Relaxed surfaces of LiPd2Al4 (R-3m)

Miller indices refer to the conventional cell with roughly a = 4.2 Å, c = 20.6 Å. A slab's termination, or an adsorbate's site, needn't be the most stable one. Unless it was free, the lattice is the bulk crystal's, which may come from another functional.

A (01-12) slab (32 Al, 8 Li and 16 Pd atoms), relaxed in r2SCAN:
56
Lattice="7.2709 0 0 0 8.5017 0 0 0 28.1411" pbc="T T F"
Li 0.021 0 7.01
Al 6.003 2.195 8.088
Al 6.003 6.306 8.088
Al 2.494 0 8.335
Al 2.409 4.251 8.365
Pd 4.938 0 8.891
Pd 1.172 2.093 8.888
Pd 1.172 6.409 8.888
Pd 4.83 4.251 8.971
Al 0.026 4.251 9.635
Al 3.595 2.111 9.696
Al 3.595 6.39 9.696
Al 0.081 0 9.79
Li 6.044 2.144 10.682
Li 6.044 6.358 10.682
Al 4.667 0 11.393
Al 4.638 4.251 11.443
Al 1.284 2.134 11.466
Al 1.284 6.367 11.466
Pd 7.181 0 12.326
Pd 7.177 4.251 12.276
Pd 3.661 2.114 12.395
Pd 3.661 6.388 12.395
Al 2.286 0 13.167
Al 6.197 2.132 13.248
Al 2.281 4.251 13.151
Al 6.197 6.37 13.248
Li 4.795 0 14.053
Li 4.776 4.251 14.088
Al 3.374 2.119 14.893
Al 3.374 6.383 14.893
Al 0.02 0 14.99
Al 0.014 4.251 14.974
Pd 5.911 2.137 15.746
Pd 5.911 6.365 15.746
Pd 2.391 4.251 15.815
Pd 2.395 0 15.865
Al 4.934 0 16.699
Al 1.016 2.117 16.675
Al 4.904 4.251 16.748
Al 1.016 6.385 16.675
Li 3.527 2.107 17.459
Li 3.527 6.394 17.459
Al 5.976 2.139 18.445
Al 2.22 4.251 18.351
Al 5.976 6.362 18.445
Al 2.275 0 18.506
Pd 4.741 0 19.17
Pd 4.633 4.251 19.25
Pd 1.129 2.158 19.253
Pd 1.129 6.344 19.253
Al 7.163 0 19.776
Al 7.078 4.251 19.806
Al 3.568 2.056 20.053
Al 3.568 6.446 20.053
Li 2.279 4.251 21.131

A (01-15) slab (16 Al, 4 Li and 8 Pd atoms), relaxed in r2SCAN:
28
Lattice="4.2508 0 0 2.1254 9.1917 0 0 0 24.4463" pbc="T T F"
Li 4.241 6.342 7.009
Pd 2.115 0.206 7.604
Al 4.241 1.552 7.611
Al 2.116 7.996 7.885
Al 2.116 5.228 8.437
Pd 4.241 3.81 8.804
Al 2.116 2.322 9.071
Al 4.247 8.604 9.933
Pd 2.12 7.134 10.291
Al 4.245 5.795 10.448
Li 2.122 4.259 10.896
Al 4.247 2.683 11.036
Pd 2.121 1.439 11.619
Al 2.12 9.093 11.797
Al 2.131 6.195 12.65
Pd 4.255 4.658 12.827
Al 2.129 3.414 13.41
Li 4.254 1.838 13.551
Al 2.131 0.302 13.998
Pd 2.13 8.155 14.156
Al 4.254 6.684 14.513
Al 4.26 3.775 15.375
Pd 2.136 2.287 15.643
Al 4.261 0.869 16.009
Al 2.135 7.293 16.561
Al 2.136 4.545 16.835
Pd 4.262 5.891 16.842
Li 4.261 8.947 17.437

A (0001) slab (8 Al, 2 Li and 4 Pd atoms), relaxed in r2SCAN with the first 6 atoms held:
14
Lattice="4.2508 0 0 -2.1254 3.6813 0 0 0 26.9561" pbc="T T F"
Al 0 2.454 11.333
Pd 0 0 12.329
Al 2.125 1.227 12.972
Li 0 2.454 13.984
Al 0 0 14.996
Pd 2.125 1.227 15.639
Li 0 0 7.059
Al 2.125 1.227 8.369
Pd 0 2.454 8.788
Al 0 0 9.797
Al 0 2.454 16.615
Al 2.125 1.227 18.253
Pd 0 2.454 19.067
Al 0 0 19.586

A (11-20) slab (20 Al, 5 Li and 10 Pd atoms), relaxed in r2SCAN:
35
Lattice="7.2709 0 0 -2.4852 6.9306 0 0 0 22.7817" pbc="T T F"
Li 0 0 6.373
Pd 4.938 1.703 7.212
Al 0.077 2.676 7.153
Al 4.708 4.254 7.153
Pd -0.152 5.227 7.212
Al 2.518 0.884 7.263
Al 2.268 6.047 7.263
Al 5.997 0.796 9.224
Al 3.569 2.562 9.23
Al 1.216 4.368 9.23
Al -1.212 6.135 9.224
Pd 1.161 1.75 9.329
Li -1.243 3.465 9.313
Pd 3.624 5.181 9.329
Li 0 0 11.391
Al 2.529 0.886 11.391
Pd 4.922 1.732 11.391
Al 0.115 2.687 11.391
Al 4.67 4.243 11.391
Pd -0.136 5.199 11.391
Al 2.257 6.045 11.391
Pd 1.161 1.75 13.453
Li -1.243 3.465 13.469
Pd 3.624 5.181 13.453
Al 5.997 0.796 13.558
Al 3.569 2.562 13.552
Al 1.216 4.368 13.552
Al -1.212 6.135 13.558
Al 2.518 0.884 15.518
Al 2.268 6.047 15.518
Pd 4.938 1.703 15.57
Al 0.077 2.676 15.628
Al 4.708 4.254 15.628
Pd -0.152 5.227 15.57
Li 0 0 16.408

A (01-12) slab (16 Al, 4 Li and 8 Pd atoms), relaxed in r2SCAN with the first 11 atoms held:
28
Lattice="4.2508 0 0 0 7.2709 0 0 0 27.3277" pbc="T T F"
Al 0 4.661 11.419
Al 2.125 1.253 11.5
Pd 0 7.172 12.319
Pd 2.125 3.642 12.357
Al 0 2.29 13.176
Al 2.125 6.153 13.257
Li 0 4.786 14.071
Al 2.125 3.419 14.884
Al 0 0.01 14.965
Pd 0 2.4 15.822
Pd 2.125 5.929 15.784
Li 0 0.028 6.995
Al 2.125 5.943 8.078
Al 0 2.475 8.33
Pd 2.125 1.154 8.823
Pd 0 4.898 8.926
Al 2.125 3.565 9.722
Al 0 0.08 9.771
Li 2.125 6.031 10.678
Al 2.125 1.045 16.615
Al 0 4.92 16.72
Li 2.125 3.537 17.437
Al 0 2.312 18.473
Al 2.125 5.994 18.469
Pd 2.125 1.158 19.159
Pd 0 4.737 19.213
Al 0 7.185 19.745
Al 2.125 3.563 20.013

A (12-35) slab (32 Al, 8 Li and 16 Pd atoms), relaxed in r2SCAN:
56
Lattice="7.2709 0 0 1.2426 11.1778 0 0 0 24.4388" pbc="T T F"
Li 7.202 4.068 7.407
Pd 2.7 8.44 7.547
Al 3.635 10.707 7.633
Li 7.648 7.582 7.828
Al 5.946 1.648 7.939
Al 3.39 5.988 8.116
Pd 6.062 10.55 8.077
Al 5.01 8.249 8.226
Pd 1.074 1.402 8.694
Al 2.351 3.536 8.718
Al 1.208 10.222 8.708
Pd 4.788 3.639 9.112
Al 5.974 5.869 9.116
Al 3.583 1.214 9.393
Pd 1.181 5.563 9.69
Al 2.442 7.902 9.942
Al 7.219 3.266 10.048
Li 6.078 0.81 10.41
Al 5.977 9.748 10.382
Al 3.502 5.314 10.789
Pd 4.813 7.527 10.778
Al 1.303 0.646 11.118
Al 7.372 7.293 11.239
Pd 1.166 9.634 11.296
Al 4.631 2.733 11.507
Li 5.98 5.03 11.61
Pd 3.71 0.378 11.933
Al 3.566 9.34 12.173
Al 1.219 4.677 12.266
Pd 7.104 2.461 12.505
Li 6.076 8.987 12.828
Al 6.183 0.106 12.932
Pd 3.619 4.383 13.143
Al 4.684 6.724 13.2
Al 2.24 2.193 13.321
Al 1.284 8.703 13.649
Pd 7.244 6.49 13.661
Li 4.737 2.029 14.029
Al 6.08 4.269 14.057
Al 4.838 10.751 14.391
Al 2.344 6.115 14.497
Pd 3.605 8.454 14.749
Al 7.231 1.625 15.046
Al 6.083 8.148 15.323
Pd 7.268 10.378 15.326
Pd 2.469 1.437 15.745
Al 3.578 3.795 15.731
Al 2.435 10.481 15.721
Al 7.046 5.768 16.212
Al 1.396 8.029 16.323
Pd 5.994 3.467 16.362
Al 4.868 1.192 16.5
Li 4.409 6.435 16.611
Al 1.151 3.31 16.806
Pd 2.086 5.577 16.892
Li 4.855 9.949 17.032

A (12-32) slab (64 Al, 16 Li and 32 Pd atoms), relaxed in r2SCAN:
112
Lattice="9.4343 0 0 3.546 16.4672 0 0 0 25.3104" pbc="T T F"
Li 9.374 0.033 6.984
Li 6.895 2.756 7.512
Li 8.666 11.009 7.504
Al 2.781 5.79 7.61
Al 4.618 13.998 7.558
Al 2.073 1.763 7.783
Pd 3.857 3.521 7.94
Al 3.897 9.944 7.866
Pd 5.66 11.707 7.926
Pd 6.366 15.815 7.914
Pd 4.656 7.525 7.956
Al 7.516 13.515 8.209
Al 4.72 1.054 8.283
Al 5.772 5.244 8.251
Al 6.582 9.235 8.255
Al 9.226 8.595 8.823
Al 7.38 0.377 8.863
Al 8.439 4.585 9.003
Al 10.217 12.871 8.956
Pd 9.344 2.133 9.143
Pd 11.136 10.421 9.163
Pd 12.108 14.577 9.185
Pd 10.306 6.278 9.288
Al 2.656 8.068 9.357
Al 3.55 12.151 9.448
Al 1.769 3.867 9.508
Al 4.54 16.32 9.532
Li 3.712 5.639 9.977
Li 5.507 13.843 9.969
Al 4.649 3.161 10.217
Al 6.442 11.366 10.195
Al 7.376 15.66 10.235
Al 5.628 7.417 10.254
Pd 5.66 0.877 10.727
Pd 6.477 4.974 10.728
Pd 7.46 9.093 10.733
Pd 8.248 13.22 10.68
Al 9.332 10.918 10.835
Al 7.563 2.665 10.868
Al 8.351 6.654 10.947
Al 10.127 14.904 10.899
Li 8.49 0.209 11.303
Li 10.275 8.45 11.255
Al 2.724 10.293 11.54
Al 3.426 14.15 11.546
Al 0.936 2.041 11.573
Al 1.653 5.907 11.622
Pd 3.523 7.786 11.845
Pd 5.312 16.003 11.943
Pd 2.813 3.708 12.015
Pd 4.596 11.951 11.97
Al 3.613 1.239 12.293
Al 4.667 5.565 12.313
Al 5.386 9.48 12.259
Al 6.473 13.792 12.31
Li 7.382 11.252 12.647
Li 5.599 3.021 12.663
Al 6.507 0.48 13
Al 8.313 8.708 12.997
Al 9.367 13.034 13.018
Al 7.594 4.793 13.052
Pd 8.384 2.321 13.341
Pd 10.167 10.564 13.295
Pd 11.215 14.737 13.367
Pd 9.457 6.487 13.465
Al 1.893 8.365 13.689
Al 12.044 12.232 13.737
Al 0.12 0.122 13.765
Al 10.256 3.98 13.77
Li 4.49 14.063 14.008
Li 2.706 5.823 14.055
Al 4.629 7.618 14.363
Al 5.417 11.608 14.442
Al 6.4 15.836 14.411
Al 3.648 3.355 14.476
Pd 4.732 1.053 14.631
Pd 5.52 5.18 14.578
Pd 6.503 9.298 14.583
Pd 7.321 13.396 14.583
Al 6.538 2.906 15.115
Al 7.352 6.855 15.057
Al 8.332 11.111 15.094
Al 9.15 15.08 15.076
Li 7.474 0.429 15.341
Li 9.269 8.634 15.333
Al 11.211 10.406 15.803
Al 11.986 14.42 15.778
Al 9.43 2.121 15.863
Al 10.324 6.205 15.954
Pd 2.675 7.994 16.023
Pd 1.845 3.851 16.147
Pd 4.419 16.162 16.126
Pd 3.636 12.14 16.167
Al 4.541 9.687 16.308
Al 2.764 1.401 16.355
Al 5.6 13.896 16.447
Al 3.754 5.677 16.488
Al 8.261 13.219 17.028
Al 5.464 0.757 17.101
Al 6.398 5.038 17.055
Al 7.208 9.029 17.059
Pd 7.32 2.566 17.384
Al 9.083 4.328 17.444
Pd 8.324 6.748 17.354
Pd 9.123 10.752 17.37
Pd 10.16 14.925 17.396
Al 10.907 12.509 17.527
Al 10.2 8.483 17.701
Al 8.362 0.275 17.753
Li 4.314 3.264 17.806
Li 6.085 11.517 17.798
Li 3.606 14.239 18.326

A (31-45) slab (44 Al, 11 Li and 22 Pd atoms), relaxed in r2SCAN:
77
Lattice="7.2709 0 0 -3.5431 14.8663 0 0 0 26.3423" pbc="T T F"
Li 1.959 7.108 7.738
Al -0.771 12.197 7.882
Pd 0.274 9.81 8.124
Li 6.391 0.232 8.515
Li 2.608 11.544 8.463
Al -2.065 10.036 8.743
Al 3.752 1.551 8.767
Pd 2.739 4.03 8.782
Al -0.786 7.601 8.768
Al 0.307 4.903 8.895
Al 1.098 2.121 9.158
Al 4.943 5.402 9.205
Pd 0.743 13.762 9.208
Al -1.655 14.46 9.375
Pd 3.999 7.956 9.475
Pd 6.021 2.94 9.803
Al 1.51 8.773 10.003
Al 0.276 11.388 10.123
Pd -2.292 12.13 10.214
Al 2.534 6.063 10.312
Al 3.821 3.319 10.897
Al 2.518 12.865 10.947
Al 4.879 0.588 10.995
Pd 0.172 6.657 10.996
Al 3.85 10.019 11.104
Li 1.253 3.915 11.177
Pd 2.433 1.259 11.444
Al 5.08 7.251 11.643
Al -0.098 1.77 11.848
Al 6.08 4.617 11.859
Al -2.275 13.923 12.023
Pd 1.506 10.537 12.071
Li 2.574 7.925 12.304
Al -1.047 11.211 12.542
Pd 3.639 5.247 12.553
Al 0.042 8.545 12.791
Pd 2.608 14.497 12.993
Al 1.188 5.776 13.063
Li 3.728 11.828 13.171
Al 2.54 3.013 13.279
Pd 4.848 9.159 13.349
Al 3.685 0.244 13.552
Pd 0.089 3.542 13.789
Al 1.231 12.445 13.8
Li 1.154 0.864 14.038
Al 2.459 9.732 14.319
Pd -1.321 13.118 14.272
Al 4.919 4.172 14.483
Al 3.826 7.019 14.494
Al 5.919 1.538 14.7
Pd 1.295 7.53 14.899
Li 2.475 4.874 15.165
Al 3.605 13.636 15.239
Pd 3.556 2.132 15.346
Al -1.151 8.201 15.347
Al -0.094 5.47 15.445
Al -2.333 10.79 15.395
Al 1.193 2.726 16.03
Pd 2.477 11.525 16.128
Al -0.092 12.267 16.219
Al 2.217 0.016 16.34
Pd 4.978 5.849 16.539
Pd 7 0.833 16.867
Al 1.839 9.195 16.967
Al 6.056 3.387 17.138
Pd -0.559 9.893 17.134
Al 2.63 6.668 17.184
Al 3.421 3.886 17.447
Al 4.514 1.188 17.575
Pd 0.988 4.759 17.561
Al -0.024 7.238 17.575
Al 2.25 13.62 17.599
Li 4.607 8.557 17.827
Li -2.423 12.112 17.879
Pd -0.089 13.845 18.219
Al 0.956 11.458 18.46
Li 1.769 1.681 18.604

A (10-17) slab (20 Al, 5 Li and 10 Pd atoms), relaxed in r2SCAN:
35
Lattice="4.2508 0 0 -2.1254 10.983 0 0 0 24.9315" pbc="T T F"
Li 0.001 10.325 7.343
Pd -0.003 1.568 7.491
Al 0.001 7.37 7.499
Al 2.127 5.831 7.778
Al 0 4.079 8.126
Pd 2.126 8.36 8.348
Al 2.123 1.962 8.591
Al 2.126 10.741 9.271
Pd 2.123 4.28 9.713
Al 0.002 8.85 9.925
Li -0.001 2.34 10.179
Al 2.127 6.908 10.413
Pd 2.124 0.326 10.678
Al -0.001 4.907 10.92
Al 2.125 2.623 11.749
Pd 0.001 7.246 11.954
Al -0.002 0.669 12.216
Li 2.125 5.225 12.466
Al 0.002 9.78 12.716
Pd -0.001 3.204 12.978
Al 2.126 7.826 13.183
Al 0.001 5.543 14.012
Pd 2.126 10.123 14.254
Al 2.124 3.542 14.518
Li 0.001 8.109 14.753
Al -0.002 1.6 15.006
Pd 2.128 6.169 15.218
Al 0 10.692 15.661
Al 2.128 8.487 16.34
Pd 2.125 2.089 16.584
Al 0 6.37 16.806
Al 2.124 4.619 17.153
Al -0.001 3.079 17.432
Pd 0.003 8.882 17.441
Li -0.001 0.124 17.588

A (12-32) slab (32 Al, 8 Li and 16 Pd atoms), relaxed in r2SCAN with the first 21 atoms held:
56
Lattice="8.4223 0 0 -1.986 9.2229 0 0 0 24.9868" pbc="T T F"
Pd 2.231 5.3 10.579
Pd 6.351 5.364 10.595
Al 0.168 6.74 10.92
Al 4.183 6.877 10.953
Li 6.436 8.243 11.276
Al 2.253 0.387 11.6
Al 6.268 0.524 11.632
Pd 0.085 1.9 11.958
Pd 4.205 1.963 11.973
Al 6.445 3.339 12.299
Al 2.038 3.476 12.332
Li 4.291 4.842 12.655
Al 6.544 6.209 12.979
Al 2.136 6.346 13.011
Pd 4.376 7.722 13.337
Pd 0.074 7.785 13.352
Al 8.315 0.075 13.71
Al 2.314 9.161 13.678
Li 2.145 1.442 14.034
Al 4.398 2.808 14.358
Al -0.009 2.945 14.39
Li 6.413 9.169 6.97
Al 2.218 1.522 7.576
Al 6.269 1.618 7.776
Pd 0.058 2.84 7.89
Pd 4.211 3.038 7.928
Li 4.281 6.025 7.916
Al 2.027 4.415 8.181
Al 6.46 4.352 8.232
Al 6.556 7.191 8.845
Al 2.129 7.358 9.001
Pd 4.372 8.681 9.177
Pd 0.07 8.785 9.225
Al 4.266 0.921 9.513
Al -0.065 1.003 9.56
Li 2.15 2.443 9.998
Al -0.005 3.921 10.214
Al 4.381 3.851 10.208
Pd 2.211 4.309 14.615
Pd 6.373 4.398 14.64
Al 0.172 5.741 15.058
Al 4.204 5.789 15.119
Li 6.436 7.209 15.312
Al 0.173 8.733 15.848
Al 4.328 8.769 15.806
Pd 0.055 0.926 16.051
Pd 4.226 0.98 16.084
Al 6.411 2.393 16.335
Al 2.089 2.468 16.485
Al 2.162 5.212 17.07
Al 6.488 5.166 17.105
Pd 0.084 6.726 17.346
Pd 4.375 6.648 17.385
Al 2.266 7.987 17.428
Al 6.411 8.142 17.701
Li 4.301 3.512 17.865

A (02-27) slab (28 Al, 7 Li and 14 Pd atoms), relaxed in r2SCAN with the first 20 atoms held:
49
Lattice="4.2508 0 0 2.1254 16.1603 0 0 0 25.4936" pbc="T T F"
Al 2.125 10.001 10.558
Pd 2.125 14.953 10.768
Al 4.251 3.635 10.909
Al 4.251 13.757 11.466
Pd 2.125 2.439 11.607
Al 2.125 7.391 11.817
Li 2.125 12.247 11.967
Al 4.251 0.943 12.117
Pd 4.251 5.895 12.327
Al 4.251 10.737 12.469
Al 2.125 4.698 13.025
Pd 2.125 9.541 13.166
Al 2.125 14.492 13.376
Li 4.251 3.188 13.526
Al 4.251 8.044 13.676
Pd 4.251 12.996 13.886
Al 2.125 1.679 14.028
Al 2.125 11.8 14.584
Pd 4.251 0.482 14.726
Al 4.251 5.434 14.936
Li 4.25 7.136 7.154
Al 4.25 1.951 7.641
Pd 2.125 0.601 7.84
Al 2.125 5.569 7.926
Li 4.25 13.666 7.875
Al 2.124 15.438 8.293
Pd 4.249 4.327 8.51
Al 2.124 2.905 9.006
Al 4.251 9.238 9.033
Pd 2.125 7.831 9.199
Al 2.124 12.753 9.401
Al 4.251 6.562 9.844
Pd 4.249 11.514 10.089
Al 2.126 0.195 10.266
Li 2.125 5.117 10.48
Li 4.251 10.333 14.989
Al 4.25 15.264 15.218
Pd 2.126 3.946 15.419
Al 2.127 8.957 15.853
Al 4.251 2.687 16.101
Pd 4.252 7.658 16.165
Al 2.125 6.28 16.36
Al 4.253 12.599 16.514
Pd 2.128 11.229 17.008
Al 4.253 0.134 17.229
Al 4.252 9.895 17.502
Pd 4.252 14.94 17.648
Li 2.126 1.905 17.738
Al 2.126 13.634 17.828

A (11-23) slab (48 Al, 12 Li and 24 Pd atoms), relaxed in r2SCAN:
84
Lattice="7.3627 0 0 -2.4542 14.3332 0 0 0 26.4588" pbc="T T F"
Li 5.759 0.71 6.746
Pd 3.383 5.45 7.902
Pd 2.177 12.658 7.904
Al 1.08 4.14 8.048
Al -0.135 11.332 8.037
Al 4.553 11.988 8.139
Al 5.766 4.793 8.222
Al 3.632 3.075 8.419
Al 2.405 10.28 8.449
Pd 6.151 2.411 8.68
Pd 4.934 9.597 8.675
Al 1.155 1.509 8.845
Li 2.409 7.685 8.922
Al -0.049 8.702 8.86
Li 3.633 0.523 8.996
Al 4.95 7.065 9.286
Al 3.71 14.195 9.355
Pd 0.056 6.194 9.56
Pd -1.182 13.357 9.581
Al 2.465 5.295 10.167
Al 1.216 12.462 10.18
Al -1.255 10.968 10.543
Al -0.027 3.81 10.561
Pd 2.422 2.837 10.744
Al 3.676 9.377 10.838
Pd 1.213 10.014 10.771
Al 4.894 2.242 10.859
Li -0.007 1.273 11.227
Li -1.229 8.426 11.222
Al 1.238 7.492 11.428
Al 2.454 0.323 11.453
Pd 3.724 6.894 11.654
Pd 2.49 14.07 11.658
Al 6.135 5.916 11.927
Al 4.913 13.084 11.942
Al 3.695 4.439 12.499
Al 2.472 11.608 12.495
Pd 6.099 3.491 12.783
Pd 4.872 10.653 12.757
Al -0.03 10.005 12.95
Al 1.199 2.843 12.953
Li 3.679 1.89 13.237
Li 2.457 9.058 13.222
Al 6.165 0.943 13.509
Al 4.936 8.106 13.506
Pd 1.264 0.296 13.702
Pd 0.037 7.458 13.675
Al 2.44 6.51 13.959
Al 1.209 13.674 13.964
Al 0 5.033 14.532
Al -1.232 12.198 14.517
Pd 2.412 4.054 14.805
Pd 1.192 11.212 14.801
Al 4.898 3.456 15.031
Al 3.681 10.625 15.006
Li 0.002 2.523 15.237
Li -1.22 9.676 15.232
Al 2.459 1.571 15.621
Al 1.242 8.707 15.6
Pd 4.923 0.935 15.688
Pd 3.714 8.112 15.715
Al -1.2 7.139 15.898
Al -2.426 14.314 15.916
Al 3.671 5.653 16.292
Al 2.465 12.82 16.279
Pd 6.079 4.755 16.899
Pd 4.863 11.925 16.878
Al -0.029 11.086 17.104
Al 1.185 3.883 17.172
Li 3.726 3.264 17.537
Li 2.503 10.426 17.463
Al 6.185 2.246 17.599
Al 4.981 9.44 17.614
Pd 1.202 1.351 17.784
Pd -0.015 8.537 17.779
Al 3.731 0.669 18.009
Al 2.504 7.874 18.04
Al 0.37 6.156 18.237
Al -0.872 13.294 18.32
Al 5.055 6.809 18.411
Al 3.816 13.95 18.422
Pd 2.752 5.499 18.557
Pd 1.505 12.623 18.555
Li 0.376 10.239 19.713
